Relaxed structures: In0.1875Ga0.8125As0.25Sb0.75/In0.0625Al0.75Ga0.1875As0.125Sb0.875 on GaSb(001)

Each layer is strained to the substrate's lattice, and an alloy is one quasirandom cell.

A superlattice of the two layers (Al19As9Ga23In6Sb39), relaxed in r2SCAN:
96
Lattice="8.6394 0 0 0 8.6394 0 0 0 36.4814" pbc="T T T"
Ga 0.067 4.321 0.608
Ga 4.261 4.283 0.644
Ga 4.197 0.049 0.84
In 0.121 8.632 0.763
Sb 6.493 4.225 2.071
Sb 2.16 4.329 2.232
Sb 6.419 0.103 2.266
As 2.223 0.022 2.369
Ga 2.197 6.555 3.722
Ga 2.108 2.122 3.759
Ga 6.567 2.221 3.799
In 6.446 6.425 3.758
As 0.021 2.244 5.171
Sb 4.328 2.169 5.265
Sb 0.099 6.403 5.298
Sb 4.226 6.49 5.41
Ga 0.038 4.184 6.748
In 0.006 0.137 6.771
Ga 4.297 4.273 6.837
Ga 4.312 0.061 6.869
Sb 2.161 4.242 8.345
Sb 6.487 4.267 8.32
Sb 6.414 0.046 8.438
Sb 2.223 0.059 8.454
Ga 2.181 6.435 9.812
Ga 6.454 6.452 9.836
Ga 2.185 2.193 10
Ga 6.447 2.182 10
As 0.017 2.233 11.27
Sb 0.009 6.394 11.292
As 4.289 2.162 11.38
Sb 4.304 6.458 11.407
In 0.102 0.102 12.817
Ga 4.212 0.129 12.85
Ga 0.008 4.195 12.753
Ga 4.313 4.171 12.82
Sb 6.403 0.134 14.321
Sb 6.504 4.168 14.305
Sb 2.141 4.269 14.318
As 2.235 0.059 14.379
Ga 2.183 6.57 15.703
In 6.465 6.481 15.846
Ga 2.106 2.082 15.858
Ga 6.566 2.134 15.992
As 0.06 2.116 17.335
Sb 4.287 2.142 17.397
Sb 0.143 6.509 17.363
Sb 4.183 6.507 17.42
Al 0.064 4.198 18.73
Al 0.126 0.108 18.827
Al 4.265 4.317 18.9
Ga 4.199 0.015 18.963
Sb 6.52 0.01 20.298
Sb 6.527 4.316 20.301
As 2.106 0.036 20.359
Sb 2.112 4.296 20.422
Al 2.131 2.034 21.842
Al 6.542 6.497 21.849
Al 2.094 6.616 21.793
Al 6.499 2.15 21.855
Sb 4.314 2.064 23.339
Sb 4.305 6.591 23.28
Sb 8.636 2.148 23.431
Sb 0.013 6.498 23.473
In 4.307 4.347 24.927
Ga 4.328 8.63 24.949
Al 8.627 0.028 25.015
Al 0.006 4.297 25.005
Sb 2.19 0.028 26.513
Sb 6.446 0.02 26.532
Sb 2.103 4.294 26.612
Sb 6.527 4.308 26.622
Al 2.15 6.506 28.047
Ga 6.49 6.522 28.073
Al 2.26 2.136 28.151
Al 6.373 2.124 28.17
Sb 0.008 2.123 29.614
As 4.305 2.121 29.589
Sb 0.005 6.517 29.613
Sb 4.317 6.493 29.571
Al 4.328 4.205 30.966
Ga 4.255 0.068 31.073
Al 8.623 4.32 31.106
Al 0.105 0.001 31.204
Sb 2.21 4.32 32.546
As 2.207 0.007 32.555
Sb 6.453 0.018 32.6
Sb 6.421 4.303 32.611
Al 2.181 2.06 33.969
Al 2.224 6.586 33.993
Al 6.409 6.496 34.141
Al 6.448 2.147 34.171
Sb 0.066 2.193 35.548
Sb 0.043 6.441 35.52
Sb 4.238 2.105 35.646
Sb 4.264 6.539 35.724
